Relaxed crystal structures

LaSn2 (I41/amd), relaxed in PBE:
{"group": "I4_1/amd", "origin": 2, "cell": {"a": 4.65, "c": 32.686}, "sites": [["La", "8e", 0, 0.25, 0.3024], ["Sn", "8e", 0, 0.25, 0.1247], ["Sn", "8e", 0, 0.25, 0.7823]]}

ThInSn (I41/amd), relaxed in PBE:
{"group": "I4_1/amd", "origin": 2, "cell": {"a": 4.624, "c": 31.37}, "sites": [["Th", "8e", 0, 0.25, 0.2991], ["In", "8e", 0, 0.25, 0.1248], ["Sn", "8e", 0, 0.25, 0.7878]]}
